Relaxed structures from a DFT study of interstitial O near the interface of amorphous HfO2 on amorphous In3GaZn2O8

They can include metastable forms and reference structures, such as a clean host or a free molecule. Learned potentials proposed many of the starting structures, and made any amorphous part.

A periodic cell (Ga20Hf80In60O321Zn40, charge -2), relaxed in HSE06:
521
Lattice="11 11 0 -11 11 0 0 0 26.6804" pbc="T T T"
O 4.348 5.759 0.323
In 1.736 9.232 0.276
O 4.336 16.793 0.318
In 1.715 20.26 0.251
O -5.96 11.037 0.532
O 5.045 11.021 0.54
O -7.531 8.297 0.714
O 3.496 8.278 0.727
Ga 0.849 15.075 0.744
Ga 0.838 4.075 0.757
O -0.491 5.385 0.921
O -0.472 16.402 0.904
In -1.348 1.817 0.963
In -1.356 12.833 0.951
O 0.426 7.769 1.119
Zn -5.941 12.888 1.141
Zn 5.071 12.885 1.097
O 0.407 18.8 1.108
O -3.962 5.323 1.433
Zn -4.085 7.426 1.432
Zn 6.911 7.397 1.419
O -3.971 16.317 1.43
O -3.551 9.662 1.469
O 7.431 9.668 1.465
O -2.128 7.361 1.576
O -2.134 18.358 1.562
In -1.363 9.401 1.801
In -1.385 20.402 1.787
O 0.609 2.59 1.917
O 0.73 10.189 1.917
O 0.621 13.593 1.906
O 0.701 21.225 1.889
O 1.947 5.063 1.97
In -6.166 9.538 1.96
In 4.859 9.518 1.975
In -9.085 11.947 1.969
In 1.899 11.931 1.963
O 1.949 16.061 1.963
In 3.676 6.518 2.101
In 3.663 17.532 2.099
Zn -3.766 11.419 2.282
Zn 7.224 11.414 2.299
In -2.096 16.281 2.333
In -2.095 5.277 2.36
Ga 0.747 6.46 2.413
O 3.564 13.149 2.422
Zn 5.95 15.136 2.441
Ga 0.735 17.461 2.375
O -1.736 11.409 2.469
O 9.238 11.414 2.492
O -7.423 13.137 2.493
O -4.509 13.312 2.468
O 6.442 13.284 2.522
Zn -5.047 15.143 2.472
O -5.629 7.642 2.746
O -1.808 14.222 2.739
O -1.823 3.212 2.772
O 5.388 7.626 2.763
O -7.893 10.408 2.945
O 3.124 10.402 2.96
O 2.114 18.359 3.248
Zn 3.037 3.817 3.284
O 2.139 7.351 3.274
Zn 3.035 14.817 3.268
O 4.609 16.042 3.429
O 4.608 5.046 3.454
O -5.233 10.735 3.509
O 5.789 10.704 3.558
O -0.492 16.964 3.638
O -0.504 5.997 3.661
In 1.511 20.246 3.681
In 1.559 9.235 3.75
Zn 4.245 11.862 3.829
O -0.713 9.113 3.903
Zn -3.212 13.45 3.947
O -0.759 20.106 3.868
In 0.007 3.337 4.011
Zn -6.817 11.801 3.968
Zn 7.773 13.445 3.982
In 0.007 14.379 3.977
O -3.108 5.641 4.233
O -3.093 16.649 4.22
O 0.681 1.275 4.3
O 0.665 12.296 4.293
In -1.056 11.132 4.532
In 9.946 11.123 4.541
In -5.245 6.608 4.649
In 5.767 6.598 4.679
In -1.775 7.409 4.666
In -1.764 18.389 4.656
O 1.847 4.001 4.756
O -3.728 8.123 4.805
O 1.861 14.962 4.765
O 7.28 8.117 4.869
O -2.983 11.705 4.897
O 8.013 11.696 4.965
In -4.397 9.958 5.278
In 6.644 9.952 5.347
O 3.479 12.343 5.474
O -1.204 3.698 5.629
O -3.928 14.105 5.637
O -1.194 14.694 5.611
O 3.806 17.903 5.639
O 3.842 6.918 5.721
O -9.189 9.29 5.715
O -7.455 12.24 5.653
O 7.058 14.121 5.681
Ga -2.917 4.677 5.846
O 1.86 9.186 5.812
Ga -2.925 15.663 5.835
In 2.585 5.276 6.212
O -6.285 9.673 6.232
In 1.534 12.22 6.236
In 2.587 16.278 6.203
O -4.693 5.554 6.34
O 4.737 9.726 6.338
In -9.423 12.1 6.251
O -4.675 16.504 6.332
O -1.131 7.941 6.55
Ga -7.676 8.47 6.48
O -0.3 11.038 6.527
O 10.645 11.033 6.531
O -1.056 18.898 6.515
Ga 3.393 8.455 6.608
Zn -5.53 14.536 6.832
Ga 4.263 11.438 6.884
In -3.408 12.434 6.939
Zn 5.503 14.639 6.881
Zn 0.295 9.165 6.978
In 7.604 12.457 6.979
Zn 0.32 20.175 6.987
O -3.471 10.35 7.092
O 7.395 10.402 7.236
Ga -6.67 11.264 7.205
O -2.193 5.335 7.431
O -5.417 12.612 7.404
O 5.544 12.621 7.395
O -2.19 16.308 7.436
O 0.998 16.522 7.445
O 3.834 4.288 7.455
O 0.998 5.548 7.469
O 3.818 15.291 7.489
In -0.432 14.986 7.632
In -0.45 3.985 7.664
O 0.821 2.277 7.877
Ga -1.906 7.074 7.932
O -8.387 11.262 7.92
O 2.725 11.339 7.852
O 0.859 13.296 7.909
Ga -1.828 18.052 7.911
O -1.909 13.304 8.031
O -1.932 2.338 8.068
Zn -4.675 6.106 8.159
Zn -4.527 17.02 8.17
O 2.723 19.111 8.193
O 2.986 8.111 8.419
O 7.556 7.591 8.597
In -0.705 11.553 8.553
In 10.296 11.606 8.568
O -3.508 7.599 8.716
O -4.65 15.041 8.749
O 6.32 15.145 8.793
O 0.539 9.731 8.873
O 0.396 20.759 8.878
Zn 1.374 6.665 9.019
In -4.007 9.766 8.981
O -6.074 10.425 8.972
Zn 1.431 17.725 8.957
In 7.009 9.578 9.089
O -0.659 7.033 9.284
Zn -8.906 12.937 9.31
O -0.595 18.025 9.288
Zn 5.404 12.374 9.414
Zn 2.092 13.063 9.389
In 4.338 4.448 9.488
In -8.435 9.79 9.502
In 2.627 9.958 9.468
In 4.29 15.526 9.535
O 4.982 10.449 9.551
O -3.682 12.08 9.597
Zn -5.583 12.292 9.6
O -1.92 10.003 9.679
O 7.262 12.373 9.735
In -2.954 14.379 9.653
In -2.999 3.421 9.761
O -0.994 4.27 9.793
O 5.366 6.353 9.795
O -5.766 6.463 9.828
O 8.966 10.075 9.772
O -7.072 13.481 9.823
O -0.947 15.255 9.754
O 3.974 13.525 9.892
O 2.694 5.636 10.194
O 2.619 16.685 10.231
Ga -0.485 8.788 10.271
Ga -0.554 19.808 10.274
O -0.626 1.235 10.522
O -0.538 12.179 10.494
In 3.769 7.369 10.605
O 1.25 7.853 10.749
O -8.781 11.463 10.706
O 2.311 11.555 10.734
Ga -1.238 5.934 10.797
Ga -1.263 16.909 10.772
O 1.304 19.08 10.753
In -4.015 7.147 10.946
O -4.439 9.181 11.006
O 1.599 3.006 11.15
O 6.461 8.979 11.085
O -3.023 16.25 11.106
In 3.723 18.211 11.13
O -3.037 5.328 11.156
In -2.471 11.537 11.191
In 8.473 11.636 11.241
O 1.639 14.034 11.19
In 6.918 6.98 11.295
O -1.875 7.705 11.348
O -1.869 18.68 11.308
O -7.388 9.202 11.377
O 3.453 9.194 11.451
Ga 5.079 10.164 11.514
In -0.402 14.048 11.53
In -0.417 3.054 11.622
O -2.479 13.662 11.572
Ga -5.846 10.122 11.71
O -2.51 2.757 11.796
O -5.703 11.925 11.757
Zn -10.302 11.392 11.852
Zn 0.768 11.404 11.868
In -7.551 12.931 11.873
In 3.556 12.999 11.935
In 2.011 4.827 12.052
O -0.131 9.679 12.072
O 4.013 15.148 12.136
In 1.988 15.852 12.12
O -0.264 20.704 12.112
O 3.993 4.035 12.19
O -0.152 5.257 12.165
O 5.397 11.921 12.184
O -0.167 16.255 12.165
O 4.971 6.886 12.442
O -5.6 6.854 12.536
In 1.357 8.281 12.791
In 1.241 19.343 12.827
Zn -2.944 4.291 12.915
Zn -3.129 14.823 12.936
O -2.89 10.693 13.003
O 7.934 10.655 12.957
In -1.829 8.82 13.126
O -0.193 12.562 13.144
O 2.607 17.665 13.133
In -1.95 19.806 13.073
O -0.222 1.515 13.175
Ga 4.75 5.254 13.289
Ga 4.976 16.193 13.268
O 2.23 6.438 13.459
O -8.455 12.006 13.527
O 5.079 9.935 13.626
O -5.773 10.013 13.625
O 2.579 12.072 13.554
O 7.469 7.626 13.65
O 6.38 15.158 13.778
O -4.554 15.846 13.777
O 1.187 3.898 13.927
O -0.319 7.548 13.923
Zn 5.62 8.116 13.865
O -0.399 18.521 13.893
Zn -5.116 8.169 13.978
O -3.951 13.391 14.006
O 1.201 14.993 13.966
O -3.278 7.797 14.107
Hf 6.323 11.433 14.181
Hf -4.414 11.544 14.329
O -1.768 4.67 14.407
Hf 0.064 5.629 14.385
Zn 3.276 10.424 14.353
Zn -7.592 10.476 14.38
O -1.911 15.652 14.384
Hf -0.101 16.6 14.405
O -8.762 8.815 14.64
Hf 1.184 2.045 14.696
O 2.23 8.768 14.689
Zn -1.221 11.797 14.696
Zn 9.791 11.755 14.736
Hf 1.161 13.098 14.692
Zn -3.286 17.142 14.789
O 4.341 16.379 15.016
O 4.23 5.247 15.065
O -6.066 12.784 15.095
O 5.2 12.951 15.064
O 8.059 11.422 15.342
Hf 3.089 6.921 15.416
O -10.512 10.965 15.411
O 0.512 11.02 15.418
Hf 3.145 18.066 15.356
Zn -2.68 6.749 15.55
O -2.786 11.203 15.521
Hf -5.057 14.586 15.498
O 4.868 7.956 15.634
O -0.609 13.512 15.626
O -0.587 2.457 15.682
O -6.095 8.085 15.652
Hf 5.833 14.915 15.748
O 1.493 16.98 15.777
O 1.48 5.82 15.965
O 5.838 10.767 16.146
O 2.447 13.408 16.239
O -0.983 5.978 16.279
O -7.88 10.716 16.325
O 3.107 10.747 16.316
O -5.039 10.848 16.301
O -8.594 13.394 16.277
O 7.491 13.802 16.343
O -3.91 16.194 16.339
O -0.941 16.846 16.29
Hf -1.759 3.914 16.408
O -4.008 5.445 16.367
O -3.506 13.649 16.513
Hf -1.812 14.894 16.483
Hf -9.629 9.747 16.681
Hf 1.356 9.756 16.671
Hf 4.357 12.23 16.834
Hf -6.636 12.201 16.932
O 7.582 7.894 17.001
O -3.349 7.93 17.083
Hf 5.806 8.906 17.16
Hf -5.163 8.96 17.219
O -6.101 14.275 17.249
O 2.491 7.825 17.318
Hf 7.786 11.9 17.285
O 4.696 14.383 17.324
O 2.534 18.86 17.27
O -0.196 8.298 17.402
Hf -3.185 11.837 17.406
O -0.185 19.259 17.358
O 0.061 4.099 17.648
O 9.474 10.657 17.623
O 0.134 15.041 17.646
Hf 0.614 17.364 17.603
Hf 0.616 6.427 17.708
O -1.479 10.643 17.753
Hf 1.925 3.31 17.934
Hf 2.011 14.292 17.948
O -2.408 4.624 18.226
Hf -3.904 17.004 18.217
Hf -1.982 19.759 18.242
O -1.805 2.023 18.291
Hf -3.928 6.023 18.34
O 5.962 12.267 18.309
O -1.714 13.02 18.334
O -2.366 15.607 18.292
O -5.689 7.403 18.415
O 5.277 7.37 18.374
Hf -1.952 8.782 18.384
O -6.497 9.91 18.54
O 4.495 9.876 18.533
O 7.22 10.012 18.472
O 1.312 10.638 18.502
O -9.719 10.673 18.485
O -5.03 12.22 18.458
O -3.755 9.976 18.594
O 2.156 5.162 18.748
O 3.391 12.878 18.678
O -7.634 12.995 18.727
O 2.181 16.178 18.688
O 0.858 2.102 19.144
Hf 10.447 11.521 19.237
O 0.939 13.081 19.178
Hf 3.599 8.12 19.342
Hf -0.485 11.531 19.292
O 5.949 15.824 19.314
O -5.021 15.868 19.289
Hf -1.011 3.643 19.449
Hf -7.385 8.156 19.378
Hf -5.707 14.042 19.401
Hf 5.26 13.992 19.44
O -2.651 18.159 19.427
O -0.342 5.873 19.54
O -2.67 7.162 19.518
Hf -0.934 14.633 19.473
O -0.305 16.868 19.505
O 1.477 7.693 19.759
O 1.52 18.732 19.761
O -0.993 20.455 19.946
Hf 5.909 10.661 20.005
O -0.984 9.445 20.064
Hf -5.113 10.702 20.068
Hf 2.534 11.64 20.08
Hf -8.516 11.702 20.089
O -4.168 13.506 20.545
O 6.836 13.475 20.524
Hf 1.535 16.788 20.616
O 3.633 17.549 20.633
O -1.194 1.917 20.727
Hf 1.514 5.761 20.658
O 3.612 6.572 20.659
O -8.289 9.733 20.74
O 2.744 9.67 20.739
O 4.55 12.012 20.72
O -2.304 4.506 20.751
O -6.507 12.021 20.756
O -1.128 12.912 20.774
O -2.225 15.479 20.794
O -5.943 9.016 20.919
O 5.114 9.018 20.918
O 0.455 3.979 21.042
O 0.688 11.15 21.038
O -10.377 11.179 21.006
O 0.546 14.972 21.024
O -6.686 14.695 21.135
Hf -1.708 17.352 21.09
Hf -1.701 6.34 21.156
Hf 0.727 9.05 21.214
O 4.314 14.676 21.151
Hf 0.699 20.074 21.166
O 7.358 10.646 21.343
O -3.685 10.658 21.427
O -8.713 12.933 21.724
O 2.348 12.894 21.714
O 0.109 6.967 21.915
O 0.094 17.976 21.87
Hf -3.512 14.517 22.041
Hf 7.482 14.499 22.025
Hf 0.3 2.139 22.082
O -2.949 7.615 22.115
Hf 0.383 13.14 22.089
O -2.955 18.613 22.079
Hf 4.395 5.483 22.202
Hf 4.39 16.492 22.213
O -4.593 5.223 22.399
O -4.591 16.232 22.384
O 2.262 5.623 22.545
O 2.263 16.643 22.522
Hf 3.93 9.123 22.58
Hf -7.11 9.152 22.594
Hf 8.213 9.526 22.641
Hf -6.842 13.151 22.635
Hf -2.769 9.53 22.677
Hf 4.178 13.134 22.652
O 1.986 8.546 22.835
O -0.755 9.396 22.829
O 1.953 19.563 22.811
O -0.778 20.407 22.784
O -2.149 5.356 23.096
O -6.79 11.041 23.133
O 4.228 11.018 23.123
O -2.161 16.362 23.102
O -2.097 2.618 23.293
O -6.221 7.381 23.277
O 4.809 7.363 23.282
O -4.811 13.37 23.288
O 6.205 13.356 23.278
O -2.119 13.623 23.323
O 4.043 4.053 23.624
O 4.043 15.047 23.629
O 0.605 0.676 23.723
O 0.628 11.673 23.741
O 0.426 3.246 23.824
Hf -3.73 6.593 23.812
Hf 1.361 6.861 23.831
O 0.433 14.243 23.821
Hf -3.733 17.596 23.797
Hf 1.349 17.867 23.805
O 7.285 8.657 24.249
O 8.618 10.915 24.239
O -3.701 8.649 24.272
O -2.368 10.914 24.267
Hf -1.271 4.21 24.561
O -7.786 12.839 24.561
O 3.226 12.814 24.56
Hf -1.281 15.209 24.554
Hf -0.47 10.25 24.705
Hf -3.464 12.709 24.695
Hf 7.55 12.701 24.689
Hf -0.487 21.25 24.675
O -0.06 5.91 24.917
O -7.266 9.221 24.857
O 3.759 9.193 24.856
O -4.852 11.186 24.948
O -0.063 16.915 24.896
O -5.241 5.813 25.004
O 5.773 5.795 25.005
O 6.144 11.201 24.957
O 2.81 17.315 25.036
O 2.82 6.3 25.053
O 0.589 19.512 25.23
Hf 1.178 1.899 25.264
O 0.609 8.507 25.254
Hf -6.862 11.135 25.269
Hf 4.134 11.106 25.267
Hf 1.188 12.9 25.273
O -2.956 3.512 25.494
O -2.58 6.26 25.495
O -2.946 14.508 25.528
O -2.583 17.277 25.489
Hf 3.857 4.323 25.591
Hf -6.514 7.411 25.586
Hf 4.503 7.383 25.587
Hf 3.867 15.354 25.594
Hf -3.685 9.894 26.078
Hf 7.306 9.889 26.069
O -0.15 0.567 26.186
O -0.399 3.118 26.215
O -1.679 9.151 26.224
O -0.138 11.579 26.209
O -0.387 14.127 26.21
O -1.695 20.159 26.21
O 2.165 3.517 26.279
Zn -4.224 4.709 26.31
O 2.181 14.523 26.267
Zn -4.249 15.678 26.318
Hf -0.964 18.119 26.348
Hf -0.96 7.112 26.372
O -5.736 14.167 26.397
O 5.278 14.208 26.413
O 6.061 8.298 26.546
O -8.617 11.316 26.513
O 2.39 11.291 26.514
O -4.952 8.313 26.551
O -3.039 11.957 26.641
O 7.966 11.963 26.636
